Relaxed point defects in OsCa7Zn8C16O48 (R-3)

Each is one defect in a periodic cell, named by the atoms that it adds and removes. Nearby atoms may have rearranged, and its site needn't be the most stable one. Unless it was free, the lattice is the bulk crystal's, which may come from another functional.

One O vacancy (C16Ca7O47OsZn8, charge +2, atomic moments summing to 1.9 μB), loosely relaxed in r2SCAN:
79
Lattice="-4.795 -8.3052 0 -9.59 0 0 -4.795 -2.7684 -10.5583" pbc="T T T"
O -13.809 -4.283 -9.463
O -8.477 -9.612 -9.281
O -6.472 -2.466 -9.279
C -16.771 -9.702 -9.21
C -11.905 -9.61 -9.167
O -16.06 -8.621 -9.214
O -9.053 -6.721 -9.201
O -13.882 -6.512 -9.224
C -9.588 -5.548 -9.174
C -14.502 -5.403 -9.232
O -10.871 -5.41 -9.18
O -8.818 -4.507 -9.224
O -11.399 -2.543 -9.171
O -13.178 -9.613 -9.137
O -11.232 -8.535 -9.121
O -6.167 -5.344 -9.061
Zn -14.452 -8.313 -7.937
Zn -9.571 -8.301 -7.935
Zn -11.925 -4.097 -7.931
Zn -7.243 -4.151 -7.837
O -12.836 -7.913 -6.751
O -10.783 -7.054 -6.751
C -12.054 -6.886 -6.813
O -12.568 -5.702 -6.839
O -13.086 -2.864 -6.756
O -8.291 -2.843 -6.752
C -4.784 -2.772 -6.753
O -14.933 -9.905 -6.661
O -10.133 -9.91 -6.694
O -7.97 -7.995 -6.736
O -15.543 -7.055 -6.713
C -7.234 -6.934 -6.732
O -7.778 -5.77 -6.673
O -10.289 -3.832 -6.718
O -5.505 -3.838 -6.749
C -9.583 -2.761 -6.729
Ca -12.055 -9.62 -5.34
Ca -14.381 -5.596 -5.315
Ca -9.684 -5.628 -5.318
Ca -7.256 -9.668 -5.249
O -11.572 -5.361 -3.951
O -6.624 -3.138 -3.955
O -8.856 -7.357 -3.899
C -12.087 -4.18 -3.871
O -8.571 -4.205 -3.862
C -7.29 -4.244 -3.867
O -11.335 -3.141 -3.898
C -9.623 -8.383 -3.768
O -10.901 -8.256 -3.832
O -13.679 -7.291 -3.762
O -6.655 -5.366 -3.821
O -3.783 -4.057 -3.832
O -9.052 -1.215 -3.759
C -14.403 -8.36 -3.732
O -6.098 -8.262 -3.728
O -4.28 -1.245 -3.644
Zn -5.067 -2.858 -2.792
Zn -7.253 -6.961 -2.664
Zn -11.996 -6.919 -2.669
Zn -9.682 -2.895 -2.716
O -10.32 -6.747 -1.527
C -9.604 -5.671 -1.485
O -10.16 -4.522 -1.471
O -8.316 -5.772 -1.392
O -13.031 -5.621 -1.392
O -5.313 -4.401 -1.408
O -8.099 -2.482 -1.42
O -6.128 -1.45 -1.399
C -4.702 -5.532 -1.319
O -11.084 -2.122 -1.307
C -7.403 -1.425 -1.335
O -7.457 -8.528 -1.231
O -12.804 -8.546 -1.149
O -5.445 -6.615 -1.12
C -1.592 -0.891 -1.019
Os -4.89 -8.267 -0.008
Ca -7.233 -4.153 -0.026
Ca -2.34 -4.042 -0.014
Ca -4.722 -0.03 -0.034

One O vacancy (C16Ca7O47OsZn8, charge +1, atomic moments summing to 1 μB), loosely relaxed in r2SCAN:
79
Lattice="-4.795 -8.3052 0 -9.59 0 0 -4.795 -2.7684 -10.5583" pbc="T T T"
O -13.798 -4.298 -9.431
O -8.448 -9.636 -9.26
O -6.564 -2.48 -9.274
C -16.748 -9.702 -9.214
C -11.945 -9.619 -9.155
O -16.049 -8.609 -9.231
O -9.063 -6.733 -9.204
O -13.86 -6.524 -9.198
C -9.602 -5.562 -9.175
C -14.484 -5.408 -9.21
O -10.883 -5.428 -9.181
O -8.832 -4.522 -9.228
O -11.351 -2.534 -9.182
O -13.226 -9.579 -9.115
O -11.245 -8.552 -9.118
O -6.156 -5.366 -9.043
Zn -9.567 -8.329 -7.962
Zn -11.966 -4.087 -7.989
Zn -14.448 -8.281 -7.949
Zn -7.236 -4.141 -7.873
C -12.043 -6.874 -6.793
O -12.553 -5.686 -6.813
O -13.096 -2.872 -6.753
O -8.301 -2.858 -6.75
C -4.793 -2.776 -6.751
O -14.929 -9.897 -6.66
O -10.142 -9.914 -6.703
O -7.975 -7.993 -6.734
O -12.833 -7.896 -6.721
O -15.551 -7.047 -6.701
O -10.773 -7.049 -6.749
C -7.244 -6.929 -6.725
O -7.791 -5.765 -6.671
O -10.312 -3.824 -6.741
O -5.516 -3.841 -6.736
C -9.594 -2.76 -6.738
Ca -12.064 -9.633 -5.331
Ca -14.38 -5.595 -5.29
Ca -9.698 -5.596 -5.302
Ca -2.451 -1.377 -5.253
O -6.607 -3.15 -3.968
O -10.904 -8.235 -3.86
O -8.856 -7.339 -3.899
O -11.591 -5.382 -3.924
C -12.083 -4.191 -3.862
C -7.291 -4.246 -3.855
O -11.312 -3.167 -3.923
C -9.625 -8.367 -3.801
O -6.098 -8.249 -3.782
O -13.675 -7.298 -3.761
O -6.669 -5.376 -3.809
O -8.571 -4.185 -3.831
O -3.778 -4.042 -3.815
O -9.06 -1.221 -3.758
C -14.406 -8.362 -3.745
O -4.29 -1.238 -3.719
Zn -5.06 -2.825 -2.777
Zn -12.017 -6.961 -2.608
Zn -7.232 -6.991 -2.622
Zn -9.697 -2.857 -2.644
O -10.317 -6.753 -1.525
C -9.606 -5.677 -1.475
O -10.161 -4.528 -1.459
O -8.32 -5.78 -1.374
O -13.046 -5.612 -1.375
O -5.319 -4.379 -1.407
O -8.045 -2.479 -1.42
O -6.063 -1.456 -1.43
C -7.352 -1.408 -1.351
O -7.456 -8.547 -1.282
C -4.721 -5.523 -1.324
O -11.123 -2.149 -1.314
O -12.717 -8.539 -1.177
O -5.478 -6.59 -1.146
C -1.55 -0.887 -1.019
Ca -4.667 -0.03 -0.059
Os -4.914 -8.281 -0.033
Ca -7.245 -4.165 -0.028
Ca -2.345 -4.007 -0.032

One Ca vacancy (C16Ca6O48OsZn8, charge -2), loosely relaxed in r2SCAN:
79
Lattice="-4.795 -8.3052 0 -9.59 0 0 -4.795 -2.7684 -10.5583" pbc="T T T"
Ca -7.194 -6.921 -10.556
Ca -9.588 -2.771 -10.556
O -8.5 -9.652 -9.353
O -13.673 -4.465 -9.429
O -6.607 -2.517 -9.406
C -14.427 -5.508 -9.254
C -16.804 -9.753 -9.203
C -11.948 -9.667 -9.206
O -16.09 -8.68 -9.164
O -13.871 -6.675 -9.222
O -10.851 -5.41 -9.19
O -6.113 -5.417 -9.202
O -8.823 -4.485 -9.155
O -13.239 -9.582 -9.147
O -11.246 -8.591 -9.112
O -9.037 -6.709 -9.124
C -9.573 -5.534 -9.133
O -11.429 -2.595 -9.138
Zn -14.371 -8.253 -7.894
Zn -9.605 -8.314 -7.896
Zn -7.151 -4.21 -7.908
Zn -12.053 -4.149 -7.935
O -5.457 -3.832 -6.955
O -12.56 -5.768 -6.903
O -15.544 -7.05 -6.814
C -12.023 -6.902 -6.763
C -7.203 -6.932 -6.754
O -8.275 -2.882 -6.764
O -13.071 -2.808 -6.791
C -9.564 -2.779 -6.755
C -4.778 -2.78 -6.837
O -14.902 -9.917 -6.703
O -10.151 -9.917 -6.725
O -12.741 -7.981 -6.692
O -7.982 -7.987 -6.684
O -10.728 -7.034 -6.652
O -7.778 -5.769 -6.718
O -10.299 -3.833 -6.738
Ca -11.992 -9.691 -5.288
Ca -9.587 -5.537 -5.292
Ca -11.983 -1.387 -5.29
O -8.448 -4.043 -3.92
O -11.197 -3.088 -3.883
O -6.436 -3.093 -3.879
O -4.278 -1.159 -3.865
C -9.616 -8.297 -3.815
O -6.108 -8.267 -3.783
O -10.905 -8.197 -3.806
O -8.879 -7.244 -3.83
O -11.409 -5.31 -3.848
C -7.152 -4.174 -3.807
C -11.976 -4.143 -3.815
O -3.636 -4.024 -3.757
O -9.027 -1.163 -3.846
C -14.401 -8.3 -3.737
O -6.616 -5.307 -3.665
O -13.725 -7.246 -3.62
Zn -12.035 -6.875 -2.659
Zn -9.57 -2.765 -2.674
Zn -4.812 -2.825 -2.67
Zn -7.12 -6.927 -2.638
O -7.93 -2.489 -1.456
O -7.749 -8.484 -1.434
O -10.359 -6.59 -1.415
O -13.066 -5.655 -1.369
O -8.327 -5.668 -1.38
C -9.604 -5.544 -1.437
O -10.144 -4.37 -1.445
O -3.091 -2.398 -1.406
O -5.937 -1.493 -1.421
C -7.229 -1.412 -1.362
C -2.375 -1.327 -1.369
C -4.753 -5.567 -1.315
O -5.305 -4.399 -1.345
O -12.569 -8.562 -1.163
O -10.679 -1.424 -1.221
O -5.503 -6.612 -1.14
Ca -7.19 -4.154 -0.004
Os -9.59 -0.004 -0.007

One Zn vacancy (C16Ca7O48OsZn7, charge -2), loosely relaxed in r2SCAN:
79
Lattice="-4.795 -8.3052 0 -9.59 0 0 -4.795 -2.7684 -10.5583" pbc="T T T"
O -8.458 -9.614 -9.394
O -13.688 -4.479 -9.394
O -6.619 -2.517 -9.392
C -16.768 -9.741 -9.188
C -11.945 -9.65 -9.188
O -11.24 -8.578 -9.174
C -14.437 -5.524 -9.187
O -6.128 -5.45 -9.173
O -11.394 -2.582 -9.173
O -8.992 -6.678 -9.07
O -10.875 -5.487 -9.069
C -9.59 -5.538 -9.058
O -8.902 -4.451 -9.074
O -13.228 -9.586 -9.045
O -16.071 -8.661 -9.049
O -13.849 -6.667 -9.044
Zn -9.572 -8.294 -7.967
Zn -11.988 -4.17 -7.979
Zn -7.208 -4.145 -7.974
Zn -14.381 -8.303 -7.833
O -10.213 -9.95 -6.985
O -5.454 -3.871 -6.988
O -13.099 -2.79 -6.988
C -4.793 -2.769 -7.017
O -7.926 -7.98 -6.677
C -11.984 -6.921 -6.664
C -7.191 -6.92 -6.666
O -12.531 -5.752 -6.676
O -8.305 -2.878 -6.679
C -9.591 -2.768 -6.667
O -14.946 -9.915 -6.637
O -12.704 -7.986 -6.633
O -15.499 -7.011 -6.633
O -10.694 -7.038 -6.626
O -7.738 -5.745 -6.632
O -10.337 -3.826 -6.63
Ca -9.589 -5.533 -5.196
Ca -4.857 -5.353 -5.223
Ca -2.522 -1.533 -5.225
Ca -7.004 -1.423 -5.225
O -9.382 -9.372 -4.356
O -13.014 -3.795 -4.358
O -6.373 -3.443 -4.355
C -14.39 -8.307 -3.878
O -6.09 -8.318 -3.881
C -9.756 -8.238 -3.935
O -13.754 -7.185 -3.883
C -7.169 -4.332 -3.935
C -11.846 -4.045 -3.939
O -8.939 -1.114 -3.886
O -11.038 -8.053 -3.781
O -8.945 -7.25 -3.754
O -6.693 -5.538 -3.789
O -11.404 -5.245 -3.76
O -11.037 -3.033 -3.789
O -8.429 -4.12 -3.75
Zn -7.166 -7.028 -2.569
Zn -12.098 -6.897 -2.574
Zn -9.513 -2.687 -2.573
O -7.723 -8.579 -1.473
O -13.157 -5.633 -1.479
O -7.891 -2.399 -1.482
O -12.67 -8.46 -1.26
O -5.514 -6.745 -1.257
O -10.433 -6.51 -1.266
O -8.326 -5.777 -1.263
C -4.857 -5.61 -1.333
C -9.592 -5.534 -1.299
O -10.016 -4.317 -1.262
O -2.951 -2.47 -1.255
O -10.579 -1.403 -1.255
C -2.301 -1.403 -1.332
C -7.225 -1.296 -1.327
O -5.454 -4.513 -1.247
O -5.978 -1.334 -1.229
Ca -9.48 -8.271 -0.025
Ca -12.018 -4.264 -0.027
Ca -7.272 -4.072 -0.028
Os -9.582 -0.003 0.001

One Os vacancy (C16Ca7O48Zn8, charge -2), loosely relaxed in r2SCAN:
79
Lattice="-4.795 -8.3052 0 -9.59 0 0 -4.795 -2.7684 -10.5583" pbc="T T T"
O -13.258 -9.556 -9.212
O -16.029 -8.662 -9.216
O -13.864 -6.708 -9.211
C -16.785 -9.725 -9.098
C -11.959 -9.682 -9.099
O -11.246 -8.598 -9.133
O -9.011 -6.693 -9.098
C -14.406 -5.522 -9.096
O -10.872 -5.464 -9.1
C -9.587 -5.541 -9.081
O -6.113 -5.449 -9.132
O -8.878 -4.467 -9.099
O -11.404 -2.579 -9.131
O -8.443 -9.624 -8.991
O -13.696 -4.49 -8.989
O -6.626 -2.509 -8.996
Zn -9.585 -8.367 -7.971
Zn -14.386 -8.311 -8.004
Zn -12.033 -4.131 -7.971
Zn -7.143 -4.129 -7.971
O -14.951 -9.9 -6.74
O -12.719 -8.005 -6.74
O -7.914 -7.949 -6.67
O -10.688 -7.076 -6.685
O -15.475 -7.019 -6.741
C -11.972 -6.953 -6.72
C -7.17 -6.902 -6.72
O -12.506 -5.784 -6.671
O -7.706 -5.728 -6.686
O -10.363 -3.818 -6.684
O -8.336 -2.889 -6.672
C -9.614 -2.768 -6.72
O -10.07 -9.884 -6.604
O -5.585 -3.788 -6.601
O -13.107 -2.951 -6.598
C -4.792 -2.773 -6.635
Ca -14.382 -5.54 -5.277
Ca -9.585 -5.541 -5.277
Ca -11.983 -1.387 -5.275
Ca -7.188 -1.388 -5.277
O -6.063 -8.127 -3.964
O -13.586 -7.293 -3.962
O -9.1 -1.196 -3.959
C -14.379 -8.307 -3.927
O -10.835 -8.192 -3.89
O -8.808 -7.263 -3.877
O -11.464 -5.352 -3.876
O -6.664 -5.297 -3.89
O -8.483 -4.005 -3.878
O -11.258 -3.132 -3.893
C -9.557 -8.313 -3.841
C -12.001 -4.178 -3.842
C -7.198 -4.128 -3.842
O -3.697 -4.063 -3.822
O -6.452 -3.075 -3.822
O -4.221 -1.18 -3.822
Zn -12.027 -6.952 -2.592
Zn -7.138 -6.949 -2.59
Zn -4.784 -2.77 -2.556
Zn -9.588 -2.717 -2.595
O -12.547 -8.57 -1.564
O -5.474 -6.593 -1.573
O -10.728 -1.456 -1.573
O -10.293 -6.613 -1.461
O -8.299 -5.615 -1.461
C -4.765 -5.56 -1.466
C -9.583 -5.54 -1.48
O -10.159 -4.387 -1.463
C -7.214 -1.397 -1.464
C -2.387 -1.358 -1.464
O -7.762 -8.501 -1.431
O -13.059 -5.631 -1.431
O -5.307 -4.373 -1.351
O -7.927 -2.482 -1.431
O -3.142 -2.421 -1.345
O -5.916 -1.525 -1.35
Ca -11.984 -4.153 -0.007
Ca -7.186 -4.156 -0.007
Ca -4.791 -0.005 -0.007

One C vacancy (C15Ca7O48OsZn8, charge -4), loosely relaxed in r2SCAN:
79
Lattice="-4.795 -8.3052 0 -9.59 0 0 -4.795 -2.7684 -10.5583" pbc="T T T"
Os -4.881 -2.717 -10.355
O -8.453 -9.529 -9.314
O -13.667 -4.466 -9.328
O -13.723 -6.685 -9.187
O -9.016 -6.708 -9.168
C -14.369 -5.562 -9.187
O -10.866 -5.469 -9.212
C -9.583 -5.544 -9.186
O -8.869 -4.464 -9.198
C -16.748 -9.66 -9.134
O -6.038 -5.539 -9.057
O -11.405 -2.519 -9.137
O -6.571 -2.546 -9.09
O -16.04 -8.606 -9.033
O -13.21 -9.652 -8.852
C -11.918 -9.686 -8.925
O -11.237 -8.617 -8.834
Zn -12.04 -4.161 -8.11
Zn -7.135 -4.251 -8.027
Zn -14.335 -8.178 -7.933
Zn -9.522 -8.238 -7.836
O -13.082 -2.766 -6.916
O -12.557 -7.909 -6.839
C -11.883 -6.826 -6.785
O -12.504 -5.694 -6.827
O -10.389 -3.804 -6.816
C -4.774 -2.753 -6.778
O -7.84 -8.033 -6.657
C -7.12 -6.953 -6.693
O -7.708 -5.81 -6.746
O -5.445 -3.843 -6.724
C -9.589 -2.818 -6.661
O -10.152 -9.904 -6.632
O -15.435 -7.029 -6.614
O -10.598 -6.87 -6.641
O -14.802 -9.913 -6.526
O -8.318 -3.085 -6.526
Ca -12.117 -9.654 -5.29
Ca -9.374 -5.286 -5.216
Ca -2.457 -1.488 -5.162
Ca -14.096 -5.543 -5.062
O -13.626 -7.839 -4.643
O -12.941 -3.638 -4.338
O -11.461 -5.325 -4.235
C -11.746 -4.068 -4.19
O -10.781 -3.211 -4.117
O -9.005 -7.174 -3.969
O -6.542 -5.346 -3.964
O -6.419 -3.106 -4.014
C -14.344 -8.619 -3.949
C -9.674 -8.228 -3.87
O -10.983 -8.22 -3.849
C -7.083 -4.172 -3.765
O -4.316 -1.088 -3.833
O -5.987 -8.34 -3.659
O -8.992 -1.418 -3.58
O -8.318 -4.147 -3.42
Zn -12.054 -6.974 -2.839
O -13.619 -6.013 -2.817
Zn -5.862 -6.569 -2.452
Zn -4.853 -2.5 -2.462
Zn -9.602 -2.752 -2.234
O -2.872 -2.424 -1.812
O -10.511 -4.322 -1.482
O -5.369 -3.917 -1.413
C -2.356 -1.352 -1.342
O -6.036 -1.121 -1.349
O -7.81 -8.588 -1.203
O -10.919 -6.479 -1.246
C -10.055 -5.482 -1.224
O -7.867 -2.415 -1.199
C -7.313 -1.258 -1.22
O -12.808 -8.471 -1.135
O -10.666 -1.381 -1.023
O -8.86 -5.752 -0.899
Ca -3.757 -5.152 -0.732
O -5.749 -6.513 -0.61
Ca -7.006 -4.459 -0.148
Ca -9.553 -8.007 -0.008

One C vacancy (C15Ca7O48OsZn8, charge -3, atomic moments summing to 0.9 μB), loosely relaxed in r2SCAN:
79
Lattice="-4.795 -8.3052 0 -9.59 0 0 -4.795 -2.7684 -10.5583" pbc="T T T"
Os -4.864 -2.805 -10.36
O -8.437 -9.579 -9.365
C -16.738 -9.72 -9.18
O -16.002 -8.672 -9.203
O -13.793 -6.706 -9.162
O -9.078 -6.695 -9.214
C -14.449 -5.597 -9.153
O -10.923 -5.451 -9.163
C -9.633 -5.527 -9.163
O -13.749 -4.483 -9.234
O -6.114 -5.57 -9.058
O -8.927 -4.45 -9.145
O -11.406 -2.573 -9.061
O -6.546 -2.613 -9.106
C -11.915 -9.749 -8.975
O -11.23 -8.683 -8.977
O -13.195 -9.728 -8.884
Zn -7.184 -4.251 -7.998
Zn -12.071 -4.164 -7.986
Zn -14.352 -8.261 -7.946
Zn -9.55 -8.27 -7.891
O -7.804 -8.08 -6.853
O -12.552 -7.967 -6.919
O -13.132 -2.727 -6.939
C -7.098 -6.997 -6.806
C -11.897 -6.876 -6.812
O -7.687 -5.856 -6.815
O -12.526 -5.748 -6.781
C -4.815 -2.724 -6.769
O -15.416 -7.069 -6.68
O -10.61 -6.912 -6.691
O -10.419 -3.799 -6.676
O -5.485 -3.817 -6.7
O -10.199 -9.875 -6.631
C -9.592 -2.826 -6.609
O -14.78 -9.906 -6.507
O -8.318 -3.099 -6.534
Ca -12.172 -9.624 -5.273
Ca -9.302 -5.423 -5.294
Ca -2.49 -1.356 -5.156
Ca -14.191 -5.521 -5.117
O -13.534 -7.721 -4.61
O -12.911 -3.682 -4.498
O -8.89 -7.387 -4.203
O -11.235 -5.149 -4.168
C -11.717 -3.948 -4.157
O -6.643 -5.291 -3.987
O -6.464 -3.052 -3.967
C -14.313 -8.501 -3.936
C -9.629 -8.355 -3.891
O -10.94 -2.95 -3.887
O -10.928 -8.251 -3.825
O -5.958 -8.254 -3.78
C -7.176 -4.103 -3.818
O -4.321 -1.224 -3.708
O -8.43 -4.056 -3.579
O -8.935 -1.265 -3.485
Zn -11.955 -6.801 -3.071
O -13.457 -5.778 -2.82
Zn -4.971 -2.6 -2.412
Zn -5.707 -5.969 -2.328
Zn -9.659 -2.724 -2.303
O -3.04 -2.541 -1.471
O -10.791 -6.522 -1.407
O -10.476 -4.331 -1.396
O -5.488 -4.127 -1.449
C -9.975 -5.498 -1.265
O -6.055 -1.24 -1.293
O -7.939 -2.449 -1.184
C -2.433 -1.435 -1.19
C -7.333 -1.32 -1.149
O -3.036 -0.334 -1.13
O -10.716 -1.475 -0.976
O -12.753 -8.51 -0.946
O -8.771 -5.746 -0.938
O -5.395 -6.723 -0.668
Ca -3.439 -4.892 -0.732
Ca -9.617 -8.017 -0.018
Ca -7.115 -4.339 -0.023

One interstitial O atom (C16Ca7O49OsZn8, charge -2), loosely relaxed in r2SCAN:
81
Lattice="-4.795 -8.3052 0 -9.59 0 0 -4.795 -2.7684 -10.5583" pbc="T T T"
Ca -14.379 -10.943 -10.497
Ca -11.821 -6.899 -10.542
Ca -7.284 -7.044 -10.372
O -9.479 -6.478 -10.044
O -17.92 -9.639 -9.573
O -13.625 -4.456 -9.459
O -15.81 -8.907 -9.401
C -9.76 -5.432 -9.378
C -16.68 -9.87 -9.325
C -14.354 -5.505 -9.281
O -6.48 -2.531 -9.332
O -13.776 -6.664 -9.187
O -6.046 -5.435 -9.218
O -8.905 -4.474 -9.197
C -11.813 -9.674 -9.123
O -11.421 -2.74 -9.097
O -13.099 -9.601 -9.047
O -11.107 -8.598 -9.047
O -10.987 -5.343 -8.986
O -7.923 -7.228 -8.152
Zn -14.411 -8.307 -7.958
Zn -7.174 -4.265 -7.995
Zn -9.548 -8.219 -7.731
Zn -11.956 -4.134 -7.735
C -7.41 -7.018 -6.893
O -5.367 -3.794 -6.849
O -13.027 -2.671 -6.796
C -4.728 -2.693 -6.803
O -10.169 -9.878 -6.73
O -15.687 -7.504 -6.678
C -12.106 -6.855 -6.673
O -10.829 -6.925 -6.659
O -12.714 -5.715 -6.688
O -8.189 -2.977 -6.734
C -9.481 -2.894 -6.674
O -14.813 -10.033 -6.64
O -12.81 -7.937 -6.623
O -7.385 -5.645 -6.576
O -10.199 -3.953 -6.596
O -8.263 -7.674 -6.003
Ca -5.165 -5.676 -5.459
Ca -7.097 -9.48 -5.326
Ca -9.337 -5.732 -5.251
Ca -7.247 -1.407 -5.297
C -11.964 -4.147 -3.954
O -3.66 -4.095 -4.048
O -6.441 -3.2 -3.982
O -11.353 -5.287 -3.945
O -11.28 -3.049 -3.892
O -10.926 -8.265 -3.816
O -13.695 -7.183 -3.823
O -6.842 -5.399 -3.812
C -7.267 -4.179 -3.844
O -8.538 -3.969 -3.841
O -4.264 -1.198 -3.836
O -9.038 -1.113 -3.763
C -9.634 -8.357 -3.694
C -14.394 -8.259 -3.717
O -6.088 -8.18 -3.645
O -8.959 -7.297 -3.489
Zn -11.973 -6.855 -2.71
Zn -4.705 -2.845 -2.699
Zn -9.66 -2.742 -2.567
Zn -7.215 -6.942 -2.438
O -5.44 -4.514 -1.774
O -13.098 -5.608 -1.535
C -4.786 -5.588 -1.521
O -7.886 -2.485 -1.475
O -3.014 -2.496 -1.467
O -10.383 -6.554 -1.437
C -9.644 -5.501 -1.382
O -10.188 -4.339 -1.373
O -5.895 -1.494 -1.377
C -7.187 -1.411 -1.375
O -7.765 -8.571 -1.301
O -8.361 -5.637 -1.259
C -2.364 -1.4 -1.335
O -12.538 -8.548 -1.238
O -5.482 -6.65 -1.206
O -10.657 -1.446 -1.212
Os -9.537 -0.027 -0.033

One interstitial Ca atom (C16Ca8O48OsZn8, charge +2), loosely relaxed in r2SCAN:
81
Lattice="-4.795 -8.3052 0 -9.59 0 0 -4.795 -2.7684 -10.5583" pbc="T T T"
O -13.198 -9.843 -9.362
O -8.624 -9.685 -9.418
O -16.325 -8.551 -9.384
O -13.648 -6.52 -9.361
O -13.689 -4.31 -9.376
O -6.484 -2.628 -9.389
C -11.916 -9.809 -9.315
C -16.925 -9.683 -9.326
C -14.329 -5.434 -9.308
O -11.321 -8.679 -9.192
O -9.121 -6.724 -9.232
C -9.599 -5.528 -9.165
O -6.016 -5.501 -9.181
O -10.874 -5.342 -9.214
O -8.808 -4.513 -9.183
O -11.429 -2.444 -9.167
Ca -14.407 -8.317 -8.334
Zn -9.593 -8.326 -8.07
Zn -7.15 -4.151 -8.072
Zn -12.013 -4.105 -8.071
O -10.115 -9.874 -6.88
O -5.555 -3.784 -6.874
O -13.108 -2.882 -6.879
C -4.797 -2.744 -6.923
O -10.652 -6.969 -6.813
O -7.75 -5.746 -6.763
O -7.825 -7.989 -6.705
C -11.917 -6.9 -6.723
C -7.187 -6.886 -6.682
O -12.558 -5.793 -6.706
O -10.35 -3.721 -6.742
O -8.311 -2.801 -6.682
O -12.588 -8.045 -6.627
O -15.447 -6.896 -6.568
C -9.582 -2.714 -6.637
O -14.945 -9.82 -6.455
Zn -14.26 -8.133 -5.689
Ca -9.604 -5.473 -5.301
Ca -4.778 -5.193 -5.209
Ca -6.941 -1.564 -5.201
Ca -2.618 -1.532 -5.198
O -4.589 -1.161 -4.055
O -3.512 -3.702 -4.04
O -6.251 -3.413 -4.047
C -9.767 -8.233 -3.932
O -11.043 -8.016 -3.943
O -13.829 -7.268 -3.857
O -8.925 -7.278 -3.909
O -6.698 -5.567 -3.897
O -11.53 -5.29 -3.924
C -7.138 -4.353 -3.894
C -11.86 -4.057 -3.919
O -8.378 -4.077 -3.86
O -10.981 -3.118 -3.926
C -14.452 -8.42 -3.588
O -6.146 -8.44 -3.627
O -8.943 -1.185 -3.627
Zn -4.803 -2.759 -2.667
Zn -7.263 -6.964 -2.563
Zn -11.996 -6.911 -2.579
Zn -9.564 -2.827 -2.507
O -5.317 -4.433 -1.597
O -3.114 -2.401 -1.608
O -5.972 -1.479 -1.615
O -10.296 -6.647 -1.453
O -13.062 -5.655 -1.505
C -9.601 -5.565 -1.462
C -4.753 -5.593 -1.473
O -7.786 -8.498 -1.417
O -8.316 -5.622 -1.434
O -10.197 -4.422 -1.447
O -7.933 -2.498 -1.407
C -7.255 -1.415 -1.441
C -2.404 -1.331 -1.426
O -12.579 -8.552 -1.255
O -5.497 -6.629 -1.269
O -10.729 -1.477 -1.206
Os -14.391 -8.332 -0.115
Ca -7.02 -4.19 -0.1
Ca -2.487 -4.006 -0.131
Ca -4.903 -0.148 -0.099

One interstitial Ca atom (C16Ca8O48OsZn8, charge +1, atomic moments summing to 0.8 μB), relaxed in r2SCAN:
81
Lattice="-4.795 -8.3052 0 -9.59 0 0 -4.795 -2.7684 -10.5583" pbc="T T T"
O -13.246 -9.936 -9.362
O -16.376 -8.48 -9.372
O -13.543 -6.502 -9.378
O -10.823 -5.179 -9.355
C -11.971 -9.864 -9.267
O -8.646 -9.666 -9.305
C -16.943 -9.623 -9.28
O -9.282 -6.796 -9.349
C -9.586 -5.542 -9.291
C -14.249 -5.437 -9.277
O -8.652 -4.653 -9.348
O -13.64 -4.297 -9.307
O -6.495 -2.66 -9.293
O -16.226 -10.679 -9.155
O -11.413 -8.717 -9.137
O -15.52 -5.533 -9.137
Ca -14.394 -8.3 -8.442
Zn -9.663 -8.376 -8.025
Zn -7.101 -4.191 -8.011
Zn -12.002 -4.061 -8.035
O -10.704 -6.99 -6.851
O -10.281 -3.852 -6.857
O -10.167 -9.931 -6.806
C -11.975 -6.906 -6.756
O -7.787 -5.776 -6.83
O -5.49 -3.855 -6.799
O -13.092 -2.843 -6.819
C -9.58 -2.79 -6.751
C -4.788 -2.776 -6.84
O -15.009 -9.937 -6.66
O -12.668 -8.028 -6.656
O -7.882 -8.007 -6.715
C -7.218 -6.917 -6.736
O -12.581 -5.781 -6.737
O -8.303 -2.822 -6.716
O -15.489 -6.949 -6.646
Zn -14.392 -8.311 -5.754
Ca -9.613 -5.531 -5.291
Ca -4.715 -5.327 -5.111
Ca -7.025 -1.528 -5.125
Ca -2.617 -1.45 -5.122
O -3.514 -3.683 -4.07
O -4.615 -1.16 -4.05
O -11.017 -7.947 -3.98
O -6.737 -5.552 -3.951
C -11.858 -4.032 -3.955
O -6.278 -3.391 -4.043
O -10.974 -3.094 -3.98
C -9.755 -8.218 -3.944
O -8.873 -7.299 -3.922
O -11.535 -5.266 -3.943
C -7.163 -4.334 -3.932
O -8.406 -4.055 -3.915
C -14.385 -8.317 -3.771
O -6.131 -8.383 -3.585
O -13.776 -7.129 -3.575
O -8.863 -1.136 -3.583
Zn -4.804 -2.757 -2.704
Zn -7.159 -6.963 -2.548
Zn -12.041 -6.94 -2.534
Zn -9.558 -2.737 -2.549
O -5.295 -4.445 -1.668
O -3.086 -2.363 -1.674
O -6.004 -1.476 -1.672
O -10.289 -6.627 -1.458
O -8.302 -5.605 -1.452
C -9.59 -5.543 -1.48
O -10.182 -4.395 -1.469
O -7.78 -8.47 -1.36
O -13.033 -5.635 -1.359
C -4.719 -5.581 -1.405
O -7.948 -2.507 -1.35
C -7.275 -1.423 -1.406
C -2.392 -1.297 -1.408
O -12.577 -8.563 -1.153
O -5.483 -6.593 -1.143
O -10.724 -1.451 -1.145
Ca -6.945 -4.221 -0.113
Ca -2.467 -3.91 -0.118
Ca -4.958 -0.186 -0.111
Os -4.8 -8.306 -0.017
